Relaxed structures: Ir3Au on amorphous HfSiO4

The learned potential PET-MAD made the oxide and the electrode by melting and quenching. DFT then relaxed the atoms toward forces of 0.1 eV/Å.

A periodic stack of oxide and electrode (Au21Hf19Ir61O76Si19), relaxed in r2SCAN:
196
Lattice="10.5 0 0 0 10.5 0 0 0 27.9372" pbc="T T T"
O 6.139 7.476 0.177
O 5.742 2.586 0.297
Si 9.016 2.134 0.447
O 10.496 1.437 0.606
O 0.707 9.325 0.601
O 4.498 9.556 0.611
O 9.664 6.762 1.009
O 2.83 6.943 1.136
Hf 9.085 8.646 1.067
Si 5.831 8.728 1.142
O 7.254 9.545 1.134
Hf 4.595 1.163 1.172
O 4.802 5.181 1.235
O 2.595 1.22 1.717
O 8.119 2.073 1.775
O 7.746 5.014 1.782
Si 3.39 5.672 1.943
Hf 6.141 3.887 2.001
O 2.292 4.479 2.093
Hf 0.894 0.128 2.209
Si 8.866 6.054 2.221
O 4.429 2.772 2.519
O 9.46 10.079 2.516
O 5.837 0.689 2.568
O 5.572 8.156 2.643
O 8.099 7.468 2.722
Hf 2.588 2.791 3.056
Hf 7.701 0.513 3.246
O 1.82 9.24 3.234
O 9.851 5.628 3.404
O 3.711 6.118 3.457
O 0.88 1.493 3.74
Si 6.817 7.97 3.674
O 6.059 4.356 3.946
O 7.273 9.367 4.265
O 6.56 6.829 4.755
Si 1.799 8.812 4.802
O 8.202 1.482 4.912
O 2.837 2.289 5.003
Si 3.248 6.273 4.993
O 0.448 7.957 5.082
Si 1.595 1.298 5.247
Si 5.962 5.377 5.183
Hf 10.491 6.045 5.191
O 1.864 5.471 5.273
O 3.045 7.869 5.268
O 9.315 4.092 5.609
O 1.885 10.242 5.6
O 4.481 5.624 5.814
O 0.507 1.816 6.322
O 6.868 4.879 6.438
Hf 9.104 2.199 6.461
Si 8.438 4.878 6.787
O 9.174 6.309 6.765
O 8.701 3.766 7.94
Au 0.201 9.341 8.617
Au 0.728 1.573 8.703
Au 10.498 6.636 8.749
Au 8.559 0.671 8.811
Au 3.398 9.09 8.888
Au 6.123 7.335 9.043
Au 3.513 6.358 9.229
Au 6.09 9.973 9.218
Au 1.446 4.413 9.636
Au 6.402 4.609 9.585
Au 5.372 2.05 9.685
Ir 9.128 4.449 9.996
Au 8.485 8.462 10.108
Ir 2.633 2.063 10.51
Ir 1.574 7.822 10.468
Ir 7.867 2.401 10.888
Ir 4.019 4.316 10.883
Ir 1.095 10.339 11.011
Ir 0.047 2.364 11.123
Ir 3.919 10.408 11.161
Ir 5.399 6.468 11.472
Ir 7.959 6.169 11.578
Au 0.188 5.945 11.746
Ir 9.069 0.324 11.887
Ir 6.412 0.37 11.863
Ir 4.573 2.201 12.349
Ir 2.843 6.155 12.272
Ir 6.331 4.15 12.415
Ir 2.146 3.572 12.482
Ir 10.31 8.635 12.531
Ir 9.041 4.002 12.625
Ir 5.101 8.643 12.73
Ir 2.489 8.772 12.659
Ir 7.691 8.585 12.756
Ir 2.362 0.904 12.98
Ir 7.697 1.954 13.596
Ir 10.465 1.894 13.73
Ir 6.228 6.394 13.918
Ir 9.034 6.43 13.968
Ir 4.04 4.534 14.205
Ir 0.628 4.522 14.319
Ir 1.098 7.159 14.276
Ir 3.749 7.245 14.437
Ir 9.018 10.18 14.418
Ir 6.342 10.255 14.403
Ir 1.118 9.775 14.651
Ir 3.752 9.877 14.797
Ir 4.76 1.917 14.889
Ir 2.246 2.601 14.946
Ir 6.474 3.886 14.96
Ir 7.61 8.16 15.307
Ir 8.999 3.485 15.359
Ir 2.391 5.697 16.037
Ir 7.122 1.695 16.166
Ir 5.063 5.829 16.29
Ir 7.685 5.776 16.301
Ir 10.229 5.941 16.287
Ir 10.065 8.529 16.28
Au 10.332 1.197 16.414
Ir 3.246 1.025 16.857
Ir 3.81 3.538 16.851
Ir 0.856 3.701 16.905
Ir 3.706 8.024 16.943
Ir 5.366 10.101 16.897
Ir 8.027 9.97 17.067
Ir 1.689 9.72 17.199
Ir 6.327 7.832 17.517
Ir 6.422 3.869 17.676
Ir 1.26 7.286 17.834
Ir 9 4.219 18.003
Ir 5.15 1.786 18.436
Ir 3.252 5.68 18.455
Au 8.965 7.21 18.495
Ir 7.888 1.971 18.579
Ir 5.621 5.846 18.917
Au 10.001 10.179 18.892
Ir 0.832 4.977 19.086
Au 0.047 2.327 19.292
Au 2.877 3.186 19.438
Au 6.674 10.209 19.412
Au 2.367 0.522 19.471
Au 2.997 8.275 19.604
O 5.188 6.03 20.852
O 4.824 8.684 21.244
O 1.402 6.011 21.45
Hf 3.323 5.28 21.796
O 3.816 0.723 21.916
O 4.458 3.654 21.867
Si 5.344 7.287 21.869
Hf 5.579 10.486 21.86
O 9.504 6.952 22.093
O 6.948 7.429 22.116
O 8.83 9.486 22.057
Si 8.384 7.998 22.511
O 1.401 10.352 22.547
O 6.377 1.764 22.626
Si 0.273 6.074 22.61
O 4.26 6.708 22.949
Si 2.611 0.837 22.975
O 9.887 1.998 23.041
Si 5.477 3.157 22.982
O 10.245 4.61 23.018
O 2.071 2.328 23.112
Hf 10.081 0.005 23.244
O 6.798 4.074 23.302
O 6.117 9.533 23.531
O 2.443 4.852 23.609
Hf 8.094 2.615 23.729
O 0.722 6.843 24.033
Hf 0.84 3.42 24.183
O 8.326 8.2 24.208
O 3.214 0.392 24.45
O 4.663 2.901 24.353
O 8.485 0.632 24.539
Si 6.782 8.733 24.738
O 0.111 9.593 24.988
O 9.049 3.556 25.195
O 6.172 7.334 25.166
Hf 2.44 5.9 25.328
O 6.785 2.027 25.559
Hf 10.027 7.557 25.598
O 1.163 1.602 25.694
O 1.263 4.503 25.841
Si 7.597 0.687 25.883
Si 2.675 0.936 25.861
O 6.839 9.77 26.016
Hf 5.159 3.137 26.237
O 4.134 4.887 26.184
O 9.018 5.974 26.219
Si 8.48 4.475 26.431
O 3.764 7.383 26.402
O 6.811 4.619 26.515
O 1.258 7.335 26.549
Hf 5.517 6.343 26.683
Hf 0.168 0.012 26.832
O 3.769 1.714 26.778
O 2.239 10.165 26.799
O 9.295 8.899 27.004
O 8.603 1.006 27.147
O 8.984 3.605 27.724
Hf 2.625 8.299 27.717

A periodic stack of oxide and electrode (Au21Hf19Ir61O76Si19), relaxed in r2SCAN:
196
Lattice="10.5 0 0 0 10.5 0 0 0 27.4283" pbc="T T T"
Hf 9.424 3.969 0.006
O 2.116 9.684 0.216
O 8.352 0.28 0.283
O 3.338 4.561 0.334
O 1.333 6.83 0.294
O 4.746 0.101 0.378
O 0.869 3.613 0.35
O 7.103 8.137 0.925
O 2.956 1.911 0.983
Si 2.331 3.47 0.972
Hf 5.275 8.703 0.957
Hf 0.766 8.645 1.117
Hf 8.214 6.629 1.447
Si 9.1 0.783 1.616
O 9.27 2.38 1.581
O 5.494 3.124 1.693
O 6.568 5.605 1.931
O 10.486 10.491 1.92
Hf 4.68 1.415 2.023
O 9.187 4.81 1.977
O 4.137 7.882 2.378
O 2.287 3.814 2.553
O 9.629 7.688 2.591
O 5.878 10.229 2.561
Si 6.035 4.305 2.702
O 8.289 0.567 3.009
O 1.915 9.189 2.993
O 7.197 3.547 3.532
Hf 9.145 3.462 3.456
Si 3.186 8.284 3.571
Si 7.083 10.148 3.647
O 4.851 4.772 3.734
O 0.648 2.176 3.888
Si 1.551 3.578 3.934
O 7.563 8.614 3.888
Hf 0.757 0.072 3.986
O 4.3 1.549 3.958
Si 9.1 8.073 4.126
O 0.392 4.675 4.209
O 2.463 7.096 4.418
O 4.01 9.18 4.643
O 9.935 9.348 4.661
O 6.757 0.407 5.023
O 2.741 3.729 5.029
O 9.118 6.805 5.11
Si 4.227 4.469 5.18
O 8.983 3.68 5.493
O 1.874 10.351 5.545
Hf 5.254 1.466 5.661
O 5.156 3.441 6.004
Hf 9.976 5.252 6.044
Si 2.661 6.798 6.023
Si 3.232 9.616 6.022
O 3.95 5.799 6.065
O 1.308 6.127 6.576
O 4.16 0.222 6.714
O 2.971 8.205 6.795
Au 1.87 2.887 7.01
Au 8.566 0.677 7.459
Ir 9.774 3.002 8.107
Au 5.389 4.096 8.326
Au 0.246 9.609 8.251
Ir 0.785 5.102 8.502
Au 6.075 0.363 8.59
Au 6.827 6.514 8.619
Ir 1.34 1.449 9.056
Au 8.127 8.973 9.175
Ir 7.47 2.62 9.316
Ir 2.815 3.701 9.516
Ir 8.768 4.896 9.619
Au 3.52 10.425 9.613
Au 4.176 6.196 9.674
Au 10.269 7.386 9.851
Ir 9.466 1.051 10.076
Au 5.578 8.582 10.144
Ir 4.972 2.224 10.306
Ir 0.317 3.462 10.405
Ir 6.396 4.54 10.803
Ir 1.047 10.042 10.838
Au 1.818 5.955 10.94
Ir 7.095 0.691 11.229
Ir 7.746 6.939 11.216
Ir 2.515 1.806 11.381
Au 3.2 8.346 11.499
Ir 8.523 3.02 11.732
Ir 3.996 4.085 11.845
Ir 9.126 9.513 11.844
Ir 9.808 5.448 12.057
Ir 4.668 0.263 12.241
Ir 5.371 6.557 12.303
Ir 0.024 1.369 12.46
Ir 0.663 7.926 12.644
Ir 6.039 2.611 12.73
Ir 6.646 8.963 12.752
Au 1.422 3.806 12.923
Ir 7.395 4.992 13.192
Ir 2.141 10.331 13.212
Au 2.891 6.259 13.461
Ir 8.16 1.07 13.637
Ir 8.745 7.405 13.57
Ir 3.554 2.148 13.803
Ir 4.356 8.801 14.101
Ir 9.516 3.389 14.192
Ir 4.936 4.501 14.273
Ir 10.196 9.807 14.258
Ir 0.323 5.84 14.483
Ir 5.709 0.632 14.713
Ir 6.235 7.002 14.721
Ir 1.088 1.583 14.865
Ir 1.863 8.365 15.049
Ir 7.716 9.362 15.115
Ir 7.056 2.983 15.188
Ir 2.425 4.078 15.51
Ir 8.392 5.518 15.548
Ir 3.237 0.219 15.586
Ir 3.924 6.254 15.972
Ir 9.93 7.822 16.021
Ir 9.159 1.544 16.139
Ir 4.592 2.567 16.13
Ir 10.472 4.199 16.605
Ir 6.061 5.04 16.603
Ir 4.169 8.582 16.722
Ir 1.432 6.282 16.848
Ir 0.534 10.241 16.755
Ir 6.176 9.903 17.037
Ir 7.349 7.483 17.078
Ir 1.075 2.222 17.34
Ir 8.113 3.72 17.502
Ir 8.727 9.625 17.535
Ir 9.439 6.083 17.917
Ir 3.313 1.859 18.106
Ir 2.652 9.91 18.139
Au 3.218 4.625 18.236
Au 7.497 1.319 18.436
Ir 0.427 8.247 18.375
Au 5.621 3.306 18.71
Au 5.593 6.403 18.856
Au 3.007 7.329 18.88
Au 5.064 0.263 19.261
O 0.045 0.586 20.523
O 0.355 8.362 20.467
O 10.063 3.23 20.933
O 7.556 4.157 21.322
O 9.657 5.871 21.278
Si 10.394 9.691 21.305
Si 0.352 1.917 21.436
O 1.963 2.159 21.429
O 4.709 2.191 21.442
Si 9.116 4.384 21.625
O 8.907 9.228 21.834
Hf 5.791 3.735 22.092
Si 3.35 1.686 22.151
Hf 0.317 7.182 22.228
O 3.333 0.074 22.345
O 4.472 5.154 22.328
O 2.365 7.517 22.389
O 0.785 9.404 22.661
O 10.277 1.4 22.873
O 1.133 5.451 23.13
O 9.335 4.188 23.251
Hf 3.164 6.027 23.445
O 3.425 2.4 23.605
Hf 8.21 8.928 23.622
Hf 2.739 9.224 23.588
O 6.568 10.084 23.565
O 7.038 7.318 23.822
O 6.292 3.483 23.948
Si 0.216 4.422 24.034
O 9.821 7.544 24.037
O 4.341 7.65 24.082
O 1.121 3.106 24.157
Hf 0.345 1.22 24.73
Si 5.792 7.351 24.848
Si 2.931 3.02 25.022
O 3.047 4.681 25.049
O 1.702 10.238 24.984
Si 5.881 10.213 25.005
O 4.264 10.335 25.017
O 9.038 10.312 25.019
O 1.931 7.101 25.162
O 10.406 4.943 25.533
O 5.578 5.908 25.587
O 6.165 8.734 25.743
O 6.74 0.879 25.805
Hf 5.898 3.893 25.786
O 1.953 2.019 25.945
Hf 10.474 7.027 25.942
O 4.303 2.642 25.951
O 9.434 2.007 26.068
Si 8.332 0.775 26.168
Hf 3.104 0.494 26.636
O 7.506 3.652 26.821
Hf 2.973 6.234 26.75
O 4.207 7.626 27.133
O 10.007 8.577 27.069
O 9.015 6.048 27.169

A periodic stack of oxide and electrode (Au21Hf19Ir61O76Si19), relaxed in r2SCAN:
196
Lattice="10.5 0 0 0 10.5 0 0 0 27.155" pbc="T T T"
O 5.737 9.593 0.032
Hf 1.248 2.096 0.28
O 3.277 5.432 0.367
O 9.834 1.846 0.453
Hf 0.029 6.516 0.819
Si 2.297 9.168 0.856
O 8.205 9.808 0.919
O 1.411 7.853 1.113
O 5.406 7.222 1.206
Si 5.223 8.822 1.374
O 8.966 7.26 1.534
O 1.416 10.464 1.464
O 3.671 9.118 1.71
O 7.632 2.762 1.839
O 2.241 2.591 1.947
Hf 4.359 5.766 1.908
O 4.815 3.598 2
O 0.366 4.987 2.047
Si 6.378 3.502 2.558
O 6.139 9.288 2.623
Si 3.609 2.586 2.725
Hf 8.293 8.77 2.669
O 6.545 5.123 2.788
O 4.41 1.212 2.854
Si 0.73 10.426 3.033
O 10.145 9.259 3.157
O 10.474 1.333 3.266
O 3.24 6.432 3.349
Hf 8.666 1.951 3.646
Si 0.073 5.041 3.627
O 7.777 0.229 3.826
O 8.957 4.865 3.843
O 6.433 2.675 3.948
O 7.683 7.266 3.982
Hf 5.669 0.306 4.066
O 3.419 3.396 4.119
Si 7.535 5.691 4.083
O 1.948 10.228 4.075
O 0.684 6.441 4.192
O 0.8 3.846 4.471
Si 2.249 6.61 4.635
O 4.421 9.476 4.721
Si 2.262 3.8 5.213
Si 2.891 9.526 5.207
O 6.809 5.005 5.356
O 2.393 7.995 5.424
O 8.474 2.525 5.482
O 2.586 5.356 5.64
O 5.358 1.382 5.809
Hf 6.573 3.139 6.069
O 2.392 2.787 6.427
Au 7.954 9.14 6.617
O 2.866 10.408 6.568
Hf 3.868 1.654 7.232
O 5.066 3.334 7.407
Au 8.663 6.565 7.408
Au 9.037 2.967 7.583
Au 9.995 0.172 7.721
Au 5.635 9.19 8.085
Au 7.298 0.924 8.273
Au 2.711 6.03 8.259
Au 0.5 7.99 8.331
Au 5.464 6.58 8.374
Ir 2.15 10.236 8.667
Au 1.025 2.271 8.762
Au 0.078 5.131 8.767
Au 7.439 4.863 9.123
Ir 4.778 4.126 9.336
Au 8.299 8.534 9.26
Ir 4.541 0.58 9.621
Ir 3.685 8.576 10.08
Ir 9.135 3.119 10.153
Ir 0.129 10.038 10.284
Ir 6.565 2.443 10.434
Ir 2.293 4.123 10.384
Ir 1.417 6.814 10.59
Ir 3.917 6.146 10.77
Ir 6.643 10.153 10.796
Ir 6.09 7.648 10.984
Ir 2.506 0.119 11.22
Ir 3.933 2.386 11.205
Ir 0.541 1.876 11.413
Ir 8.586 1.037 11.56
Ir 5.899 4.822 11.616
Au 8.339 6.231 11.591
Ir 0.091 4.652 11.698
Ir 8.972 8.841 11.792
Ir 4.796 9.453 12.521
Ir 2.494 8.29 12.591
Ir 6.16 1.316 12.731
Au 8.147 3.585 12.7
Ir 2.385 5.696 12.84
Ir 0.124 7.152 12.841
Ir 2.07 3.161 12.89
Ir 0.53 10.065 12.884
Ir 4.877 6.779 13.135
Ir 4.667 3.417 13.469
Ir 6.987 8.274 13.469
Ir 3.508 1.069 13.553
Ir 10.305 2.036 13.902
Ir 8.525 10.402 13.863
Ir 0.402 4.673 14.349
Ir 6.404 5.038 14.46
Au 8.702 6.553 14.723
Ir 5.877 10.26 14.789
Ir 1.786 7.137 14.864
Ir 3.453 9.227 14.891
Ir 6.474 2.394 15.063
Ir 3.892 5.398 15.105
Ir 10.335 8.908 15.098
Ir 1.503 0.505 15.18
Ir 2.694 3.073 15.373
Ir 8.586 3.756 15.386
Ir 5.603 7.468 15.57
Ir 8.763 1.264 15.99
Ir 7.811 9.01 15.979
Ir 4.142 1.135 16.108
Ir 0.359 2.839 16.348
Ir 1.811 5.115 16.72
Ir 7.104 5.376 16.914
Ir 9.799 5.252 17.038
Ir 3.241 7.348 17.031
Ir 0.582 7.474 17.137
Ir 6.51 0.82 17.192
Ir 4.85 9.36 17.311
Ir 9.781 9.704 17.534
Ir 4.269 5.033 17.613
Au 2.099 9.814 17.628
Ir 8.59 7.336 17.747
Au 2.229 2.075 18.139
Au 7.862 2.971 18.21
Ir 5.652 7.088 18.157
Ir 10.075 1.489 18.293
Au 4.895 2.601 18.307
Ir 7.126 9.235 18.454
Au 6.194 4.778 19.532
O 1.517 5.091 20.304
O 0.884 8.084 20.374
Si 0.904 6.508 20.782
O 3.663 0.07 20.936
O 9.827 6.183 20.941
O 6.385 9.532 20.902
O 9.032 9.365 21.013
O 1.001 10.446 21.33
O 2.148 2.338 21.403
Si 0.104 9.102 21.414
Si 4.825 9.574 21.533
O 4.357 8.043 21.605
Si 2.363 0.759 21.659
O 6.958 4.515 21.721
Si 7.673 8.866 21.734
Hf 1.702 4.168 22.107
O 7.573 7.272 22.092
O 9.642 3.479 22.237
Hf 8.662 5.365 22.241
O 1.798 6.561 22.218
O 3.633 4.791 22.297
O 8.171 1.257 22.837
Hf 5.39 4.115 22.917
O 10.441 8.449 22.903
O 5.01 10.179 23.033
O 5.806 2.268 23.131
Hf 3.809 6.895 23.129
O 2.579 0.675 23.348
Si 9.299 2.271 23.262
O 7.425 9.313 23.302
O 0.14 1.424 23.529
O 0.179 5.314 23.521
O 5.574 5.987 23.677
O 2.517 8.472 23.792
Hf 6.6 0.677 23.891
O 2 3.221 24.062
Hf 0.928 7.202 24.075
Si 1.56 1.662 24.221
O 8.239 5.839 24.244
Hf 6.918 7.474 24.212
O 4.968 8.169 24.584
O 2.626 6.069 24.664
O 8.899 2.935 24.771
Hf 3.704 9.719 24.796
O 4.613 3.77 24.953
O 4.815 0.97 25.258
Hf 9.696 4.803 25.329
O 1.553 1.104 25.712
O 7.544 0.543 25.808
Hf 2.815 4.484 25.834
O 7.603 8.35 25.848
O 0.04 6.62 25.904
Si 4.782 2.446 25.958
O 0.927 3.935 26.429
O 2.727 9.337 26.48
Si 7.34 9.678 26.737
O 3.382 2.65 26.755
O 6.136 2.683 26.771
Hf 8.151 2.527 26.869
O 8.652 4.459 26.933

A periodic stack of oxide and electrode (Au21Hf19Ir61O76Si19), relaxed in r2SCAN:
196
Lattice="10.5 0 0 0 10.5 0 0 0 27.1351" pbc="T T T"
Si 9.62 1.565 0.069
O 2.74 2.887 0.128
O 10.001 0.007 0.3
O 8.588 6.433 0.336
O 2.315 10.05 0.637
O 5.427 2.189 0.736
Hf 0.003 6.331 0.836
Hf 3.696 1.221 0.969
Si 6.97 2.475 0.982
O 7.364 4.016 1.024
O 5.745 7.059 1.162
O 8.19 8.843 1.209
O 10.178 2.358 1.401
Si 9.565 9.546 1.524
Hf 1.568 3.524 1.738
O 0.379 8.46 1.697
Si 1.944 9.106 1.922
O 1.743 5.689 2.005
Hf 7.461 5.763 1.963
O 3.159 8.099 2.016
O 4.962 0.006 2.207
O 2.429 1.85 2.425
O 7.308 1.647 2.452
O 9.383 5.718 2.678
O 9.549 10.379 2.927
Hf 4.842 8.007 3.107
Si 6.016 0.789 3.191
Hf 9.45 2.042 3.398
O 0.29 3.574 3.408
O 6.556 4.679 3.436
O 1.746 9.79 3.407
O 2.74 4.072 3.515
Si 2.524 5.704 3.48
O 6.895 7.304 3.477
O 3.985 6.355 3.671
O 6.725 10.07 4.003
O 5.35 1.869 4.149
O 1.334 6.198 4.462
O 8.533 3.404 4.583
O 4.008 9.005 4.593
O 0.241 1.288 4.686
Hf 10.158 5.151 4.656
O 9.343 7.869 4.666
Si 7.174 4.303 4.84
Si 7.804 7.363 4.833
Hf 10.261 9.725 4.837
Si 2.696 9.889 4.833
Hf 1.947 2.699 4.885
O 3.04 0.906 5.237
O 8.03 5.757 5.309
Si 7.062 9.954 5.631
O 8.636 10.39 5.749
O 1.49 9.344 5.807
O 0.616 3.907 5.859
O 7.008 8.321 5.875
O 6.261 3.699 5.996
Hf 4.981 2.127 6.108
O 3.348 3.256 6.133
O 6.03 0.368 6.408
Au 0.115 4.164 8.114
Au 9.006 1.433 8.188
Au 8.309 5.703 8.157
Au 1.934 9.411 8.244
Au 2.897 4.364 8.601
Au 5.726 4.458 8.59
Au 3.817 1.758 8.844
Au 1.088 1.69 8.941
Au 4.798 9.732 9.047
Au 6.267 7.418 9.155
Ir 6.442 1.692 9.284
Au 3.433 7.334 9.366
Ir 7.532 9.908 9.524
Ir 8.297 3.505 9.691
Ir 10.106 9.873 9.692
Ir 8.966 7.7 9.791
Ir 10.145 5.254 10.481
Ir 0.935 7.741 10.479
Ir 2.084 10.24 10.733
Ir 4.952 5.765 10.937
Ir 2.27 5.321 10.991
Ir 8.864 1.183 11.086
Ir 6.146 3.528 11.117
Ir 7.606 5.849 11.127
Ir 2.485 2.441 11.205
Ir 4.892 1.236 11.455
Ir 4.33 9.067 11.774
Ir 6.802 9.813 11.868
Ir 8.638 3.672 12.21
Ir 0.539 1.161 12.281
Ir 8.683 8.079 12.275
Ir 0.678 3.803 12.423
Ir 3.931 4.035 12.612
Ir 0.443 6.427 12.647
Ir 6.151 7.389 12.694
Ir 1.891 8.559 12.737
Ir 6.976 1.742 12.858
Ir 3.584 6.585 12.917
Ir 3.02 0.479 13.018
Ir 8.87 10.477 13.493
Ir 8.494 5.927 13.631
Ir 6.492 4.166 13.771
Ir 4.704 2.196 14.253
Ir 9.738 2.412 14.292
Ir 2.074 2.558 14.31
Ir 10.253 8.392 14.281
Ir 3.995 8.727 14.341
Au 6.101 10.305 14.587
Ir 0.754 0.272 14.733
Ir 7.663 8.139 14.849
Au 0.516 4.861 14.938
Ir 5.294 6.426 14.938
Ir 3.269 4.814 15.11
Ir 1.952 7.244 15.122
Ir 7.188 2.152 15.441
Ir 3.127 0.291 15.607
Ir 8.304 4.46 15.746
Ir 5.629 4.223 16.223
Ir 9.493 6.776 16.234
Ir 9.228 0.505 16.289
Ir 0.631 2.363 16.585
Ir 3.605 2.549 16.608
Ir 5.581 8.634 16.662
Ir 0.342 9.008 16.694
Ir 7.01 6.458 16.898
Ir 3.845 6.381 17.079
Ir 2.929 8.766 17.127
Ir 8.267 8.808 17.242
Ir 6.853 0.443 17.318
Ir 2.156 4.426 17.519
Ir 8.635 2.546 17.576
Ir 10.185 4.692 17.581
Ir 4.429 0.308 17.815
Ir 1.12 6.877 17.944
Au 1.644 0.384 18.218
Au 6.058 2.714 18.525
Au 7.968 4.85 18.945
Au 5.388 5.393 19.1
Au 3.385 2.525 19.193
Au 4.575 8.194 19.205
Au 0.496 2.726 19.296
Au 2.85 5.956 19.745
O 9.247 8.279 19.815
Si 0.118 7.288 20.028
O 7.481 10.055 20.749
O 10.137 0.077 20.948
Si 8.965 9.469 20.891
O 10.012 6.014 20.956
O 1.047 8.14 21.123
O 5.831 1.507 21.174
O 3.718 3.069 21.352
O 0.952 3.146 21.526
Si 6.316 0.067 21.736
O 5.138 9.404 21.699
O 2.414 0.258 21.823
Si 5.08 2.608 22.109
Hf 0.256 4.824 22.334
Hf 0.848 9.722 22.284
O 2.179 5.391 22.396
O 9.181 8.805 22.393
Hf 2.362 2.063 22.505
O 6.006 3.83 22.546
O 3.929 7.272 22.898
Si 4.999 8.496 23.049
O 6.712 0.3 23.29
O 4.36 1.829 23.4
O 6.433 7.87 23.359
Si 3.203 5.966 23.466
O 0.651 1.099 23.572
Hf 8.347 7.349 23.553
O 9.886 3.584 23.715
O 7.853 5.461 23.782
O 10.403 6.606 23.788
O 4.369 9.473 24.213
O 4.128 4.9 24.285
Si 0.277 2.451 24.395
O 1.828 3.14 24.431
Hf 6.251 4.539 24.369
O 1.476 8.793 24.357
O 2.229 6.296 24.805
Si 0.897 7.31 24.834
Hf 5.693 0.844 24.919
O 6.307 2.756 25.179
O 8.628 8.185 25.259
Hf 3.027 9.387 25.726
O 10.347 2.092 25.9
O 6.092 6.456 25.879
Hf 2.58 4.368 25.955
O 3.881 0.647 26.08
O 6.443 9.872 26.106
O 0.631 7.431 26.408
O 3.954 7.91 26.512
Hf 7.299 8.195 26.627
Si 4.856 6.623 26.937
O 0.882 4.707 27.046
O 8.023 1.719 27.127
O 3.953 5.316 27.059
